Relaxed surfaces of ZnSnP2 (P31m)

Miller indices refer to the conventional cell with roughly a = 13.8 Å, c = 6.6 Å. A slab's termination, or an adsorbate's site, needn't be the most stable one. Unless it was free, the lattice is the bulk crystal's, which may come from another functional.

A (10-10) slab (24 P, 12 Sn and 12 Zn atoms), relaxed in r2SCAN+rVV10:
48
Lattice="6.5573 0 0 0 13.7581 0 0 0 26.3752" pbc="T T F"
P 4.161 10.205 7.087
P 0.76 12.66 7.102
Zn 6.358 10.636 7.731
Sn 3.093 12.306 7.758
P 0.801 2.453 8.991
P 4.117 6.711 8.981
Sn 0.082 0.067 9.245
P 0.803 9.098 9.157
Sn 3.359 9.084 9.235
P 4.099 0.105 9.347
Zn 6.294 7.082 9.643
Zn 2.975 2.114 9.655
Sn 0.02 3.379 11.188
P 4.053 3.382 11.243
P 0.786 5.778 11.222
Sn 3.312 5.772 11.165
Sn 0.022 10.355 11.234
P 4.054 10.376 11.286
Zn 3.329 12.642 11.335
P 0.937 12.686 11.323
P 4.132 0.031 13.188
Zn 6.437 0.006 13.188
P 0.923 2.16 13.188
Zn 3.314 2.21 13.188
Zn 0.012 6.85 13.188
P 4.198 6.983 13.188
P 0.937 9.057 13.188
Zn 3.32 9.175 13.188
Zn 3.329 12.642 15.04
P 4.053 3.382 15.132
Sn 0.022 10.355 15.141
P 4.054 10.376 15.09
P 0.937 12.686 15.052
Sn 0.02 3.379 15.187
P 0.786 5.778 15.154
Sn 3.312 5.772 15.21
Zn 2.975 2.114 16.72
Zn 6.294 7.082 16.732
P 4.099 0.105 17.028
Sn 0.082 0.067 17.13
Sn 3.359 9.084 17.14
P 0.803 9.098 17.218
P 0.801 2.453 17.384
P 4.117 6.711 17.394
Zn 6.358 10.636 18.644
Sn 3.093 12.306 18.617
P 4.161 10.205 19.289
P 0.76 12.66 19.273

A (11-20) slab (48 P, 24 Sn and 24 Zn atoms), relaxed in r2SCAN+rVV10 with the first 48 atoms held:
96
Lattice="6.5573 0 0 0 23.8297 0 0 0 25.9897" pbc="T T F"
Sn 6.529 9.94 10.647
P 4.005 10.039 10.608
P 4.005 13.791 10.608
Sn 6.529 13.889 10.647
Sn 6.529 1.96 10.712
P 4.157 5.867 10.736
Zn 6.534 5.964 10.68
Zn 6.534 17.865 10.68
P 4.157 17.962 10.736
Sn 6.529 21.87 10.712
P 4.005 1.975 10.817
P 4.005 21.855 10.817
Zn 3.238 3.972 11.83
P 0.866 4.057 11.781
Sn 3.24 7.968 11.76
Zn 3.238 11.915 11.831
Sn 3.24 15.862 11.76
P 0.866 19.772 11.781
Zn 3.238 19.858 11.83
P 0.727 7.87 11.868
P 0.866 11.915 11.929
P 0.727 15.96 11.868
P 0.89 0 11.971
Zn 3.282 0 11.957
P 4.157 11.915 14.019
P 4.081 0 14.123
Zn 6.378 0 14.123
P 4.005 3.851 14.066
Sn 6.529 3.934 14.132
Zn 0.054 7.943 14.123
P 4.195 7.943 14.123
Zn 6.534 11.915 14.131
Zn 0.054 15.886 14.123
P 4.195 15.886 14.123
Sn 6.529 19.895 14.132
P 4.005 19.979 14.066
P 0.89 1.864 15.199
Zn 3.282 1.876 15.206
P 0.727 9.933 15.187
P 0.727 13.897 15.187
P 0.89 21.966 15.199
Zn 3.282 21.954 15.206
Sn 3.24 5.884 15.283
P 0.727 6.027 15.315
Sn 3.24 9.978 15.326
Sn 3.24 13.852 15.326
P 0.727 17.803 15.315
Sn 3.24 17.945 15.283
P 4.054 0 7.019
P 4.04 3.942 6.997
P 3.957 11.915 7.021
P 4.04 19.887 6.997
P 3.936 8.023 7.084
P 3.936 15.807 7.084
Zn 6.239 0 7.736
Zn 6.213 3.959 7.733
Sn 6.262 7.995 7.712
Zn 6.088 11.915 7.666
Sn 6.262 15.834 7.712
Zn 6.213 19.87 7.733
P 0.756 1.989 8.298
Sn 3.325 5.928 8.343
P 0.925 10.07 8.282
Zn 3.375 10.073 8.273
P 0.925 13.76 8.282
Zn 3.375 13.757 8.273
Sn 3.325 17.902 8.343
P 0.756 21.841 8.298
Sn 3.314 1.97 8.391
P 0.775 5.881 8.408
P 0.775 17.948 8.408
Sn 3.314 21.86 8.391
P 4.053 1.889 17.511
P 4.053 21.94 17.511
Sn 0.041 1.967 17.568
Zn 0.085 6.048 17.62
P 4.197 6.056 17.646
Zn 0.085 17.782 17.62
P 4.197 17.774 17.646
Sn 0.041 21.863 17.568
Sn 0.06 9.882 17.664
P 4.042 9.905 17.702
Sn 0.06 13.947 17.664
P 4.042 13.925 17.702
Zn 2.912 0 18.22
Sn 3.002 3.97 18.264
Zn 2.881 7.928 18.254
Zn 2.964 11.915 18.251
Zn 2.881 15.902 18.254
Sn 3.002 19.859 18.264
P 0.66 4.046 18.856
P 0.728 7.865 18.937
P 0.728 15.965 18.937
P 0.66 19.783 18.856
P 0.743 0 18.965
P 0.781 11.915 18.954

A (21-30) slab (72 P, 36 Sn and 36 Zn atoms), relaxed in r2SCAN+rVV10 with the first 88 atoms held:
144
Lattice="6.5573 0 0 0 36.4005 0 0 0 30.9458" pbc="T T F"
P 4.157 11.68 11.643
Sn 3.24 17.841 11.745
Zn 6.534 29.893 11.743
Zn 6.534 11.702 11.753
P 0.727 17.707 11.803
P 4.157 29.999 11.78
P 0.89 35.994 11.884
Zn 3.282 35.991 11.87
P 0.727 13.847 12.416
P 4.005 25.878 12.443
Zn 0.054 7.8 12.496
P 4.195 7.8 12.496
Sn 6.529 25.982 12.462
P 0.866 31.974 12.464
Zn 3.238 32.067 12.496
Sn 3.24 13.83 12.561
P 4.005 3.771 13.213
P 0.727 9.955 13.165
Sn 6.529 22.104 13.209
P 4.005 22.194 13.151
Sn 3.24 28.13 13.182
Sn 6.529 3.865 13.262
Sn 3.24 10.025 13.293
P 0.727 28.247 13.27
P 4.081 0 13.997
Zn 6.378 0 13.997
Sn 3.24 5.998 14.025
P 0.727 6.144 14.028
Zn 6.534 18.206 13.992
Zn 3.238 24.267 13.998
P 4.157 18.122 14.066
P 0.866 24.286 14.095
P 0.89 2.034 14.702
Zn 3.282 2.047 14.706
Sn 3.24 20.378 14.674
Sn 6.529 32.539 14.749
P 4.005 32.608 14.669
Sn 6.529 14.28 14.78
P 0.727 20.302 14.799
P 4.005 14.315 14.881
P 0.866 16.542 15.434
P 0.89 34.773 15.407
Zn 3.282 34.763 15.416
Sn 6.529 10.431 15.521
Zn 3.238 16.467 15.498
Zn 0.054 28.6 15.498
P 4.195 28.6 15.498
P 4.005 10.436 15.627
P 4.157 24.681 16.147
Zn 6.534 6.493 16.246
Sn 3.24 30.842 16.249
P 4.157 6.598 16.283
Zn 6.534 24.702 16.257
P 0.727 30.707 16.306
P 0.89 12.593 16.387
Zn 3.282 12.591 16.373
P 4.005 2.478 16.946
P 0.727 26.847 16.919
Sn 6.529 2.582 16.966
P 0.866 8.573 16.967
Zn 3.238 8.666 16.999
Zn 0.054 20.8 17
P 4.195 20.8 17
Sn 3.24 26.83 17.064
Sn 3.24 4.729 17.686
P 4.005 16.771 17.717
P 0.727 22.955 17.668
Sn 6.529 35.105 17.712
P 4.005 35.194 17.655
P 0.727 4.846 17.773
Sn 6.529 16.865 17.766
Sn 3.24 23.025 17.796
Zn 3.238 0.867 18.501
P 4.081 13 18.501
Zn 6.378 13 18.501
Sn 3.24 18.998 18.528
P 0.727 19.144 18.532
Zn 6.534 31.206 18.496
P 0.866 0.885 18.598
P 4.157 31.122 18.569
P 4.005 9.208 19.172
P 0.89 15.034 19.205
Zn 3.282 15.047 19.21
Sn 3.24 33.378 19.178
Sn 6.529 9.138 19.253
Sn 6.529 27.28 19.284
P 0.727 33.302 19.302
P 4.005 27.315 19.384
P 4.098 35.015 7.066
P 4.049 31.109 7.719
Zn 6.292 35.237 7.815
P 0.697 0.951 7.894
Sn 3.027 0.383 8.383
Zn 6.217 31.271 8.465
P 3.937 27.163 8.594
P 0.747 33.315 8.657
Sn 3.302 33.269 8.748
Sn 6.265 27.314 9.208
P 3.949 23.366 9.257
Sn 3.325 29.446 9.452
P 0.776 29.522 9.497
Zn 6.075 23.469 9.905
P 3.9 19.586 10.058
P 0.925 25.391 10.168
Zn 3.372 25.399 10.167
Sn 0.032 1.371 10.307
P 4.043 1.358 10.378
Sn 6.222 19.646 10.706
P 0.723 3.714 10.851
P 3.971 15.583 10.858
P 0.91 21.78 10.857
Zn 3.363 21.811 10.852
Sn 6.52 33.83 11.033
P 3.992 33.832 11.103
Zn 2.897 3.154 11.301
Zn 6.162 15.685 11.504
Zn 2.852 29.383 19.512
Zn 6.204 5.531 19.686
Zn 3.279 11.342 19.907
P 0.888 11.379 19.911
P 4.025 4.934 20.098
Sn 0.047 23.353 20.114
P 4.028 23.391 20.147
P 0.674 29.545 20.061
Zn 2.923 25.454 20.299
Sn 3.309 7.27 20.648
P 0.749 7.269 20.785
Zn 0.079 19.593 20.791
P 4.196 19.614 20.814
P 0.742 25.597 20.984
Zn 2.87 21.557 21.059
P 4.047 15.499 21.47
Sn 0.034 15.597 21.508
P 0.72 21.62 21.747
Sn 3.002 17.685 21.821
Sn 0.028 11.767 22.242
P 4.045 11.81 22.182
P 0.656 17.875 22.387
Zn 2.898 13.788 22.53
Zn 6.294 8.257 22.632
P 4.1 7.609 23.063
Sn 3.032 9.808 23.153
P 0.734 13.944 23.265
P 0.699 9.965 23.886

A (2-1-11) slab (72 P, 36 Sn and 36 Zn atoms), relaxed in r2SCAN+rVV10 with the first 55 atoms held:
144
Lattice="15.2409 0 0 -3.3885 14.8594 0 0 0 28.0844" pbc="T T F"
Sn 12.149 2.433 11.398
Zn 5.913 7.413 11.401
Sn -0.329 12.386 11.398
Zn 9.054 4.982 11.452
Zn 2.844 9.935 11.452
P 10.702 10.41 11.886
P 7.77 12.749 11.886
P 4.76 2.8 12.031
P 1.671 5.263 12.031
P 7.904 0.5 12.084
P -1.269 7.818 12.084
Sn 11.473 8.054 12.128
Sn 5.301 12.976 12.128
Zn 5.534 0.568 12.174
Zn -0.677 5.521 12.174
Zn 8.354 10.474 12.175
Zn 2.39 2.996 12.293
P 7.308 5.984 12.673
P 4.21 8.456 12.673
P 13.68 1.033 12.799
P 10.304 3.476 12.761
P 1.098 10.819 12.761
P -2.034 13.568 12.799
Sn 11.848 11.687 13.74
Sn 8.76 14.15 13.74
Zn 9.028 1.754 13.766
Sn 5.881 4.23 13.784
Sn 2.817 6.674 13.784
Zn -0.297 9.192 13.766
P 13.98 4.594 14.272
P 7.762 9.731 14.35
P 1.371 14.651 14.272
P 1.756 2.201 14.366
P 10.836 7.216 14.449
P 4.626 12.169 14.449
Zn 14.697 2.327 14.535
Zn -0.999 14.847 14.535
Sn 11.511 4.76 14.559
Sn 8.292 7.289 14.588
Sn 5.263 9.705 14.588
Sn 2.082 12.281 14.559
P 10.304 0.298 15.129
P -2 10.113 15.129
P 7.423 2.8 15.17
P 1.079 7.86 15.17
P 4.176 5.235 15.318
P 10.11 12.676 15.272
Zn 2.744 3.44 16.03
Sn 5.881 1.063 16.144
Sn -0.271 5.97 16.144
Zn 8.734 10.95 16.148
Zn 11.875 8.519 16.198
Zn 5.666 13.472 16.198
P 13.98 1.427 16.633
P -1.717 13.947 16.633
P 11.262 4.466 6.93
P 1.851 11.973 6.93
P 7.954 6.963 7.055
P 5.02 9.303 7.055
P 14.087 1.821 7.216
P -1.356 14.14 7.216
Zn 11.946 2.463 7.827
Sn 9.073 4.871 7.794
Sn 2.732 9.929 7.794
Zn -0.255 12.195 7.827
P 6.908 0.467 7.931
P 5.21 1.897 7.887
P 0.691 5.501 7.887
P -1.08 6.839 7.931
Zn 5.781 7.247 7.886
Zn 11.797 14.79 7.878
P 9.759 10.578 8.367
P 8.144 11.867 8.367
Zn 12.247 5.632 8.855
Zn 2.768 13.193 8.855
Sn 3.17 0.629 8.962
Sn -0.091 3.231 8.962
Sn 8.939 8.219 9.016
Sn 6.026 10.543 9.016
P 11.048 1.059 9.479
P -1.424 11.007 9.479
P 4.825 6.05 9.597
Sn 8.52 1.216 9.745
Sn -0.708 8.577 9.745
P 10.903 13.669 9.697
Sn 5.502 3.613 9.775
P 8.029 3.702 9.773
Sn 2.3 6.168 9.775
P 1.824 8.651 9.773
Zn 11.536 11.457 9.857
Zn 8.605 13.795 9.857
P 10.501 6.64 10.263
P 4.139 11.715 10.263
P 1.478 1.853 10.441
P 13.437 4.323 10.461
P 1.228 14.062 10.461
P 7.241 9.078 10.634
Zn 0.074 0.092 11.31
P 10.768 4.05 16.843
P 7.593 6.336 16.789
P 4.489 8.811 16.789
P 1.555 11.399 16.843
Sn 11.501 1.638 16.88
Zn 8.404 4.103 16.88
Zn 2.132 9.106 16.88
Sn -0.96 11.577 16.88
Zn 11.17 14.004 16.898
Zn 5.218 6.542 17.023
P 10.191 9.593 17.402
P 7.087 12.069 17.402
P 4.158 2.232 17.521
P 1.252 4.55 17.521
P 13.148 7.029 17.488
P 3.93 14.382 17.488
Sn 8.793 7.815 18.485
Sn 5.665 10.311 18.485
Sn 2.852 0.319 18.576
Sn -0.323 2.851 18.576
Zn 11.96 5.292 18.57
Zn 2.501 12.837 18.57
Zn 5.448 3.651 18.848
Zn 2.348 6.123 18.848
P 7.726 3.332 19.044
P 1.531 8.274 19.044
P 10.436 13.083 18.981
P 10.791 0.734 19.16
P 4.546 5.7 19.211
P -1.683 10.684 19.16
Sn 8.204 0.853 19.497
Sn -0.992 8.188 19.497
Sn 10.974 10.64 19.683
Sn 7.934 13.065 19.683
Zn 11.682 14.646 19.927
P 10.39 6.584 19.974
Zn 5.834 7.314 19.961
P 4.109 11.594 19.974
P 1.214 1.522 20.118
P 13.371 4.087 20.082
P 7.218 9.049 20.079
P 1.011 13.945 20.082
Zn 11.759 2.543 20.159
Zn -0.135 12.03 20.159
Sn 9.631 4.293 20.432
Sn 2.044 10.345 20.432
